Relaxed crystal structures

KNa2BiO4 (P2/c), relaxed in r2SCAN+rVV10:
{"group": "P2/c", "cell": {"a": 5.95, "b": 7.366, "c": 5.786, "beta": 110.64}, "sites": [["Bi", "2e", 0, 0.12, 0.25], ["K", "2e", 0, 0.6086, 0.25], ["Na", "2f", 0.5, 0.8745, 0.25], ["Na", "2f", 0.5, 0.3202, 0.25], ["O", "4g", 0.2085, 0.0889, 0.0052], ["O", "4g", 0.2426, 0.3098, 0.4519]]}

Na5Y3Bi2O10 (C2/m), relaxed in r2SCAN+rVV10:
{"group": "C2/m", "cell": {"a": 17.641, "b": 3.418, "c": 9.817, "beta": 106.87}, "sites": [["Y", "2a", 0, 0, 0], ["Y", "4i", 0.5943, 0, 0.7972], ["Bi", "4i", 0.2016, 0, 0.6127], ["Na", "2c", 0, 0, 0.5], ["Na", "4i", 0.6028, 0, 0.2958], ["Na", "4i", 0.1984, 0, 0.0907], ["O", "4i", 0.3998, 0, 0.4274], ["O", "4i", 0.9926, 0, 0.2294], ["O", "4i", 0.5891, 0, 0.0256], ["O", "4i", 0.189, 0, 0.833], ["O", "4i", 0.795, 0, 0.6722]]}

NaBiO2 (R-3m), relaxed in r2SCAN+rVV10:
{"group": "R-3m", "cell": {"a": 3.501, "c": 16.719}, "sites": [["Na", "3a", 0, 0, 0], ["Bi", "3b", 0, 0, 0.5], ["O", "6c", 0, 0, 0.2454]]}

K2Na6Bi2O4Te3 (P-1), relaxed in r2SCAN+rVV10:
{"group": "P-1", "cell": {"a": 8.936, "b": 9.041, "c": 5.644, "alpha": 100.46, "beta": 83.42, "gamma": 105.32}, "sites": [["Te", "1d", 0.5, 0, 1], ["Te", "1c", 0, 0.5, 0], ["Te", "1h", 0.5, 0.5, 0.5], ["Bi", "2i", 0.0701, 0.9328, 0.213], ["O", "2i", 0.1436, 0.0841, 0.917], ["O", "2i", 0.0823, 0.1459, 0.4464], ["Na", "2i", 0.208, 0.3074, 0.1963], ["Na", "2i", 0.3202, 0.1634, 0.6168], ["K", "2i", 0.8223, 0.2563, 0.407], ["Na", "2i", 0.6295, 0.3526, 1.0162]]}

Na5Nd3Bi2O10 (P-1), relaxed in r2SCAN+rVV10:
{"group": "P-1", "cell": {"a": 4.829, "b": 9.172, "c": 14.246, "alpha": 94.41, "beta": 89.46, "gamma": 74.21}, "sites": [["Bi", "2i", 0.0034, -0.0062, 0.1247], ["Bi", "2i", 0.5976, 0.8014, 0.7268], ["Nd", "2i", 0.2024, 0.6002, 0.3269], ["Nd", "2i", 0.4012, 0.201, 0.5239], ["Nd", "2i", 0.7994, 0.4035, 0.9249], ["Na", "2i", 0.8169, 0.3785, 0.4092], ["Na", "2i", -0.0026, -0.0022, 0.627], ["Na", "2i", 0.1958, 0.5967, 0.8177], ["Na", "2i", 0.4123, 0.1811, 0.0144], ["Na", "2i", 0.5953, 0.8038, 0.2255], ["O", "2i", 0.9674, 0.2043, 0.2782], ["O", "2i", 0.079, 0.8272, 1.0001], ["O", "2i", 0.5638, 1.0076, 0.8775], ["O", "2i", 0.673, 0.6324, 0.5999], ["O", "2i", 0.1103, 0.777, 0.4613], ["O", "2i", 0.2933, 0.4212, 0.1905], ["O", "2i", 0.3071, 0.3818, 0.6582], ["O", "2i", 0.4944, 0.0153, 0.39], ["O", "2i", 0.7114, 0.5759, 0.0607], ["O", "2i", 0.893, 0.2183, 0.7877]]}

Na15Nd12Bi7O36 (P1), relaxed in r2SCAN+rVV10:
{"group": "P1", "cell": {"a": 4.786, "b": 14.203, "c": 17.881, "alpha": 66.32, "beta": 82.06, "gamma": 89.94}, "sites": [["Nd", "1a", 0, 0, 0], ["Nd", "1a", -0.0001, 0.3259, -0.0025], ["Nd", "1a", -0.0003, 0.6621, -0.0023], ["Na", "1a", 0.5091, 0.1726, -0.02], ["Na", "1a", 0.4936, 0.4864, 0.0099], ["Na", "1a", 0.5, 0.8325, -0.0035], ["O", "1a", 0.4969, 0.9962, 0.0121], ["O", "1a", 0.4918, 0.3167, 0.014], ["O", "1a", 0.4899, 0.6511, 0.0172], ["O", "1a", 0.0152, 0.1779, 0.969], ["O", "1a", 0.0088, 0.5055, 0.9762], ["O", "1a", 0.0081, 0.8392, 0.9801], ["Bi", "1a", 0.3989, 0.9257, 0.1622], ["Nd", "1a", 0.4158, 0.2357, 0.159], ["Nd", "1a", 0.4145, 0.5716, 0.1639], ["Na", "1a", 0.9138, 0.4069, 0.1682], ["Na", "1a", 0.9021, 0.7401, 0.171], ["O", "1a", 0.9794, 0.9116, 0.1437], ["O", "1a", 0.9236, 0.2618, 0.1443], ["O", "1a", 0.9236, 0.5827, 0.1447], ["O", "1a", 0.3548, 0.0602, 0.191], ["O", "1a", 0.4048, 0.3949, 0.1829], ["O", "1a", 0.385, 0.7166, 0.1944], ["Bi", "1a", 0.3423, 0.002, 0.3379], ["Nd", "1a", 0.3439, 0.3213, 0.3305], ["Bi", "1a", 0.315, 0.6495, 0.3277], ["Bi", "1a", 0.8026, 0.8296, 0.3304], ["Na", "1a", 0.8557, 0.171, 0.3083], ["Na", "1a", 0.8283, 0.4845, 0.3431], ["O", "1a", 0.8894, 0.9965, 0.3674], ["O", "1a", 0.8358, 0.3125, 0.3471], ["O", "1a", 0.765, 0.6782, 0.3206], ["O", "1a", 0.2506, 0.8246, 0.3098], ["O", "1a", 0.359, 0.1642, 0.3103], ["O", "1a", 0.3523, 0.4933, 0.3156], ["Bi", "1a", 0.7566, 0.9118, 0.5005], ["Nd", "1a", 0.7647, 0.2391, 0.4955], ["Bi", "1a", 0.7567, 0.5789, 0.4985], ["Na", "1a", 0.2554, 0.0696, 0.5174], ["Na", "1a", 0.265, 0.4058, 0.4989], ["O", "1a", 0.3315, 0.9414, 0.4787], ["O", "1a", 0.2735, 0.2468, 0.4782], ["O", "1a", 0.3295, 0.5629, 0.4977], ["O", "1a", 0.7558, 0.7611, 0.4588], ["O", "1a", 0.7584, 0.0568, 0.5242], ["O", "1a", 0.765, 0.3974, 0.5078], ["Bi", "1a", 0.6893, 0.6738, 0.6657], ["Nd", "1a", 0.673, -0.0074, 0.6716], ["Nd", "1a", 0.68, 0.3318, 0.6567], ["Na", "1a", 0.1706, 0.8244, 0.6775], ["Na", "1a", 0.1765, 0.163, 0.6629], ["Na", "1a", 0.1936, 0.5177, 0.6394], ["O", "1a", 0.1251, 0.6585, 0.6838], ["O", "1a", 0.1664, 0.9876, 0.6844], ["O", "1a", 0.1707, 0.3215, 0.6751], ["O", "1a", 0.6686, 0.8223, 0.678], ["O", "1a", 0.6865, 0.1712, 0.6431], ["O", "1a", 0.6991, 0.5101, 0.6347], ["Nd", "1a", 0.0846, 0.5785, 0.8298], ["Nd", "1a", 0.0869, 0.9139, 0.8346], ["Nd", "1a", 0.0925, 0.2514, 0.8231], ["Na", "1a", 0.588, 0.7494, 0.8273], ["Na", "1a", 0.5862, 0.0798, 0.8364], ["Na", "1a", 0.59, 0.4152, 0.8239], ["O", "1a", 0.5931, 0.5918, 0.7992], ["O", "1a", 0.5955, 0.9236, 0.8184], ["O", "1a", 0.6017, 0.2602, 0.8058], ["O", "1a", 0.0773, 0.7363, 0.8491], ["O", "1a", 0.0809, 0.0721, 0.8493], ["O", "1a", 0.0777, 0.4055, 0.8478]]}

Na4Nd3Bi3O10 (P-1), no spin, relaxed in r2SCAN+rVV10:
{"group": "P-1", "cell": {"a": 4.845, "b": 9.458, "c": 14.532, "alpha": 88.9, "beta": 88.5, "gamma": 74.11}, "sites": [["Bi", "2i", 0.0069, -0.001, 0.1261], ["Bi", "2i", 0.6055, 0.8022, 0.7154], ["Nd", "2i", 0.2132, 0.604, 0.3255], ["Nd", "2i", 0.3979, 0.2036, 0.5281], ["Nd", "2i", 0.8157, 0.3874, 0.9341], ["Na", "2i", 0.8164, 0.3819, 0.4084], ["Na", "2i", 0.0002, -0.0032, 0.6201], ["Bi", "2i", 0.2311, 0.6047, 0.8249], ["Na", "2i", 0.4282, 0.164, 0.0106], ["Na", "2i", 0.6124, 0.7824, 0.2141], ["O", "2i", 0.9566, 0.2091, 0.2946], ["O", "2i", 0.0517, 0.8537, 1.0126], ["O", "2i", 0.555, 1.0104, 0.8747], ["O", "2i", 0.667, 0.6408, 0.6049], ["O", "2i", 0.1155, 0.7743, 0.4543], ["O", "2i", 0.1647, 0.4511, 0.1937], ["O", "2i", 0.2993, 0.3668, 0.6434], ["O", "2i", 0.4875, 0.0283, 0.3931], ["O", "2i", 0.6963, 0.5874, 0.0471], ["O", "2i", 0.8799, 0.2299, 0.7964]]}

Na17Nd11Bi8O36 (Cm), relaxed in r2SCAN+rVV10:
{"group": "Cm", "cell": {"a": 33.121, "b": 14.072, "c": 4.82, "beta": 98}, "sites": [["Na", "2a", 0, 0, 0], ["Na", "2a", 0.0824, 0, 0.58], ["Na", "2a", 0.3379, 0, 0.3433], ["Na", "2a", 0.4282, 0, 0.9284], ["Na", "2a", 0.6593, 0, 0.6561], ["Na", "4b", 0.0936, 0.3353, 0.5866], ["Na", "4b", 0.163, 0.1693, 0.6595], ["Na", "4b", 0.2592, 0.1638, 0.2715], ["Na", "4b", 0.3325, 0.3386, 0.3398], ["Na", "4b", 0.4287, 0.3383, 0.9286], ["Na", "4b", 0.4975, 0.1655, 0.9943], ["Nd", "2a", 0.1706, 0, 0.1726], ["Nd", "2a", 0.2524, 0, 0.7596], ["Nd", "2a", 0.5036, 0, 0.5009], ["Nd", "4b", 0.0053, 0.1671, 0.5025], ["Nd", "4b", 0.0863, 0.166, 0.0813], ["Nd", "4b", 0.3399, 0.1645, 0.8456], ["Nd", "4b", 0.4203, 0.1674, 0.4213], ["Bi", "2a", 0.584, 0, 0.0764], ["Bi", "2a", 0.7544, 0, 0.3182], ["Bi", "2a", 0.8363, 0, 0.8293], ["Bi", "2a", 0.9226, 0, 0.4111], ["Bi", "4b", 0.1678, 0.3351, 0.1709], ["Bi", "4b", 0.2559, 0.3201, 0.7713], ["O", "2a", 0.0014, 0, 0.5038], ["O", "2a", 0.0976, 0, 0.0947], ["O", "2a", 0.1806, 0, 0.6822], ["O", "2a", 0.2447, 0, 0.2518], ["O", "2a", 0.3263, 0, 0.8315], ["O", "2a", 0.4293, 0, 0.4299], ["O", "2a", 0.5006, 0, 0.995], ["O", "2a", 0.5782, 0, 0.629], ["O", "2a", 0.649, 0, 0.1403], ["O", "2a", 0.7726, 0, 0.9108], ["O", "2a", 0.8534, 0, 0.2729], ["O", "2a", 0.9299, 0, 0.9885], ["O", "4b", 0.0139, 0.1709, 0.0111], ["O", "4b", 0.079, 0.1681, 0.5742], ["O", "4b", 0.1002, 0.3334, 0.0871], ["O", "4b", 0.1598, 0.1671, 0.1562], ["O", "4b", 0.1659, 0.3338, 0.6045], ["O", "4b", 0.2598, 0.3245, 0.328], ["O", "4b", 0.2644, 0.1662, 0.7784], ["O", "4b", 0.3226, 0.3311, 0.8402], ["O", "4b", 0.3463, 0.166, 0.3522], ["O", "4b", 0.4111, 0.1693, 0.9126], ["O", "4b", 0.4324, 0.3316, 0.4317], ["O", "4b", 0.4927, 0.1661, 0.4894]]}

NaNdO2 (I41/amd), relaxed in r2SCAN+rVV10:
{"group": "I4_1/amd", "origin": 1, "cell": {"a": 4.741, "c": 10.813}, "sites": [["Nd", "4a", 0, 0, 0], ["Na", "4b", 0, 0, 0.5], ["O", "8e", 0, 0, 0.2219]]}

Na19Sm13Bi8O40 (P1), relaxed in r2SCAN+rVV10:
{"group": "P1", "cell": {"a": 4.777, "b": 17.338, "c": 16.43, "alpha": 62.73, "beta": 81.21, "gamma": 82.06}, "sites": [["Bi", "1a", 0.5, 0.5, 0.5], ["Bi", "1a", 0.405, 0.8048, 0.3955], ["Bi", "1a", 0.3021, 0.0988, 0.2983], ["Bi", "1a", 0.8147, 0.5961, 0.8069], ["Bi", "1a", 0.9365, 0.4669, 0.6808], ["Bi", "1a", 0.8312, 0.766, 0.5861], ["Bi", "1a", 0.4359, 0.9757, 0.1655], ["Bi", "1a", 0.2358, 0.9192, 0.5267], ["Sm", "1a", 0.1965, 0.3991, 0.2056], ["Sm", "1a", 0.0983, 0.6976, 0.1073], ["Sm", "1a", 0.0067, -0.0013, 0], ["Sm", "1a", 0.9094, 0.2953, 0.9051], ["Sm", "1a", 0.7151, 0.9013, 0.7066], ["Sm", "1a", 0.602, 0.1974, 0.6055], ["Sm", "1a", 0.7058, 0.0797, 0.4745], ["Sm", "1a", 0.6187, 0.3737, 0.3773], ["Sm", "1a", 0.5203, 0.674, 0.2772], ["Sm", "1a", 0.3303, 0.2776, 0.0738], ["Sm", "1a", 0.2265, 0.5743, 0.9782], ["Sm", "1a", 0.1348, 0.8722, 0.8803], ["Sm", "1a", 0.0317, 0.1711, 0.7751], ["Na", "1a", 0.9481, 0.652, 0.4409], ["Na", "1a", 0.8617, 0.9518, 0.332], ["Na", "1a", 0.7498, 0.2492, 0.2471], ["Na", "1a", 0.6526, 0.5507, 0.1408], ["Na", "1a", 0.5575, 0.85, 0.0425], ["Na", "1a", 0.4621, 0.1508, 0.9356], ["Na", "1a", 0.372, 0.4502, 0.8387], ["Na", "1a", 0.2686, 0.7513, 0.7434], ["Na", "1a", 0.1601, 0.0474, 0.6435], ["Na", "1a", 0.0498, 0.3511, 0.5458], ["Na", "1a", 0.3903, 0.617, 0.6368], ["Na", "1a", 0.1597, 0.2244, 0.4386], ["Na", "1a", 0.0593, 0.5215, 0.3422], ["Na", "1a", 0.9678, 0.8246, 0.235], ["Na", "1a", 0.8791, 0.1233, 0.1334], ["Na", "1a", 0.7736, 0.4223, 0.0409], ["Na", "1a", 0.6757, 0.7219, 0.9392], ["Na", "1a", 0.5767, 0.0207, 0.839], ["Na", "1a", 0.4839, 0.3235, 0.7289], ["O", "1a", 0.9422, 0.4995, 0.4973], ["O", "1a", 0.8487, 0.8016, 0.392], ["O", "1a", 0.7406, 0.0971, 0.3181], ["O", "1a", 0.6895, 0.3961, 0.2222], ["O", "1a", 0.5911, 0.6944, 0.124], ["O", "1a", 0.5034, 1.0004, -0.0062], ["O", "1a", 0.401, 0.2948, 0.9222], ["O", "1a", 0.2511, 0.5945, 0.8233], ["O", "1a", 0.2123, 0.8945, 0.7347], ["O", "1a", 0.0946, 0.1959, 0.6208], ["O", "1a", 0.4949, 0.4695, 0.6863], ["O", "1a", 0.3923, 0.7612, 0.5934], ["O", "1a", 0.2062, 0.0789, 0.4734], ["O", "1a", 0.1266, 0.3765, 0.3595], ["O", "1a", 0.0283, 0.675, 0.2607], ["O", "1a", 0.9906, 0.9803, 0.1555], ["O", "1a", 0.839, 0.2783, 0.0567], ["O", "1a", 0.7297, 0.5747, 0.9687], ["O", "1a", 0.645, 0.8736, 0.8628], ["O", "1a", 0.5374, 0.177, 0.758], ["O", "1a", 0.4527, 0.6516, 0.4309], ["O", "1a", 0.3778, 0.9567, 0.3046], ["O", "1a", 0.2581, 0.2527, 0.2299], ["O", "1a", 0.1564, 0.5506, 0.1322], ["O", "1a", 0.0596, 0.85, 0.0377], ["O", "1a", 0.9639, 0.1533, 0.9287], ["O", "1a", 0.8851, 0.4498, 0.8259], ["O", "1a", 0.78, 0.7534, 0.7278], ["O", "1a", 0.6656, 0.0528, 0.6302], ["O", "1a", 0.5595, 0.3486, 0.5319], ["O", "1a", 0.8878, 0.6241, 0.6505], ["O", "1a", 0.6557, 0.9293, 0.5518], ["O", "1a", 0.6536, 0.2224, 0.4479], ["O", "1a", 0.5513, 0.5198, 0.3545], ["O", "1a", 0.4577, 0.8201, 0.249], ["O", "1a", 0.3732, 0.1246, 0.1487], ["O", "1a", 0.2694, 0.4209, 0.0509], ["O", "1a", 0.1706, 0.7186, 0.9534], ["O", "1a", 0.0728, 0.0213, 0.8474], ["O", "1a", 0.9767, 0.3197, 0.7473]]}

Na19Sm13Bi8O40 (P1), relaxed in r2SCAN+rVV10:
{"group": "P1", "cell": {"a": 4.77, "b": 9.338, "c": 27.038, "alpha": 85.72, "beta": 84.14, "gamma": 90.09}, "sites": [["Bi", "1a", 0, 0, 0.998], ["Bi", "1a", -0.0009, 0.5021, 1.0005], ["Na", "1a", 0.494, 0.2555, 0.9919], ["Na", "1a", 0.4939, 0.7549, 0.9906], ["O", "1a", 0.4407, 0.0071, 0.9919], ["O", "1a", 0.4412, 0.506, 0.9955], ["O", "1a", -0.0048, 0.2673, 0.9889], ["O", "1a", -0.0041, 0.7665, 0.9868], ["Bi", "1a", 0.4751, 0.9521, 0.0955], ["Bi", "1a", 0.4669, 0.4555, 0.1022], ["Na", "1a", 0.9785, 0.2048, 0.0999], ["Na", "1a", 0.9661, 0.7015, 0.1122], ["O", "1a", 0.032, 0.9556, 0.0997], ["O", "1a", 0.0254, 0.4506, 0.1035], ["O", "1a", 0.4811, 0.1816, 0.116], ["O", "1a", 0.4596, 0.6842, 0.12], ["Bi", "1a", 0.4258, 0.1734, 0.2002], ["Bi", "1a", 0.4294, 0.6932, 0.203], ["Na", "1a", 0.9365, 0.9333, 0.1893], ["Na", "1a", 0.9265, 0.4333, 0.1918], ["O", "1a", 0.86, 0.1762, 0.2166], ["O", "1a", 0.8704, 0.681, 0.2024], ["O", "1a", 0.4554, 0.9227, 0.1749], ["O", "1a", 0.435, 0.4131, 0.1835], ["Sm", "1a", 0.8487, 0.1652, 0.3047], ["Bi", "1a", 0.8573, 0.6414, 0.3115], ["Bi", "1a", 0.3245, 0.8982, 0.3051], ["Na", "1a", 0.3536, 0.4026, 0.3196], ["O", "1a", 0.3487, 0.1658, 0.3042], ["O", "1a", 0.4159, 0.6402, 0.3171], ["O", "1a", 0.7529, 0.9199, 0.3227], ["O", "1a", 0.8528, 0.4056, 0.3216], ["Sm", "1a", 0.8289, 0.8903, 0.4102], ["Sm", "1a", 0.8182, 0.3793, 0.4118], ["Na", "1a", 0.3232, 0.1313, 0.4008], ["Na", "1a", 0.3272, 0.6401, 0.4052], ["O", "1a", 0.3269, 0.8835, 0.4264], ["O", "1a", 0.3131, 0.38, 0.4202], ["O", "1a", 0.8272, 0.1409, 0.3947], ["O", "1a", 0.8357, 0.6375, 0.3936], ["Sm", "1a", 0.2693, 0.8642, 0.5096], ["Sm", "1a", 0.2647, 0.3629, 0.5087], ["Na", "1a", 0.7623, 0.1109, 0.5158], ["Na", "1a", 0.7626, 0.6132, 0.5162], ["O", "1a", 0.777, 0.8662, 0.4985], ["O", "1a", 0.7704, 0.366, 0.498], ["O", "1a", 0.2586, 0.112, 0.5224], ["O", "1a", 0.2597, 0.6096, 0.5215], ["Sm", "1a", 0.2092, 0.0923, 0.609], ["Sm", "1a", 0.2096, 0.5918, 0.6085], ["Na", "1a", 0.7099, 0.8423, 0.609], ["Na", "1a", 0.7095, 0.3422, 0.6075], ["O", "1a", 0.7043, 0.091, 0.6176], ["O", "1a", 0.7048, 0.5895, 0.6169], ["O", "1a", 0.2161, 0.844, 0.5997], ["O", "1a", 0.2155, 0.3447, 0.5968], ["Sm", "1a", 0.6536, 0.0717, 0.7054], ["Sm", "1a", 0.654, 0.5708, 0.7049], ["Na", "1a", 0.1534, 0.8212, 0.7061], ["Na", "1a", 0.1519, 0.3205, 0.7084], ["O", "1a", 0.1584, 0.0741, 0.6971], ["O", "1a", 0.1588, 0.572, 0.6966], ["O", "1a", 0.6481, 0.8189, 0.7154], ["O", "1a", 0.6475, 0.319, 0.7161], ["Sm", "1a", 0.5971, 0.7993, 0.8038], ["Sm", "1a", 0.5967, 0.3003, 0.8046], ["Na", "1a", 0.0997, 0.0509, 0.7992], ["Na", "1a", 0.1007, 0.5513, 0.7972], ["O", "1a", 0.092, 0.7972, 0.8127], ["O", "1a", 0.0916, 0.2989, 0.8137], ["O", "1a", 0.6033, 0.0525, 0.7926], ["O", "1a", 0.6038, 0.5523, 0.7918], ["Sm", "1a", 0.041, 0.7772, 0.9002], ["Sm", "1a", 0.0407, 0.2791, 0.9014], ["Na", "1a", 0.5362, 0.0271, 0.9053], ["Na", "1a", 0.5348, 0.5265, 0.9081], ["O", "1a", 0.5465, 0.779, 0.8906], ["O", "1a", 0.5463, 0.2817, 0.8914], ["O", "1a", 0.0275, 0.0266, 0.9128], ["O", "1a", 0.027, 0.5262, 0.9154]]}
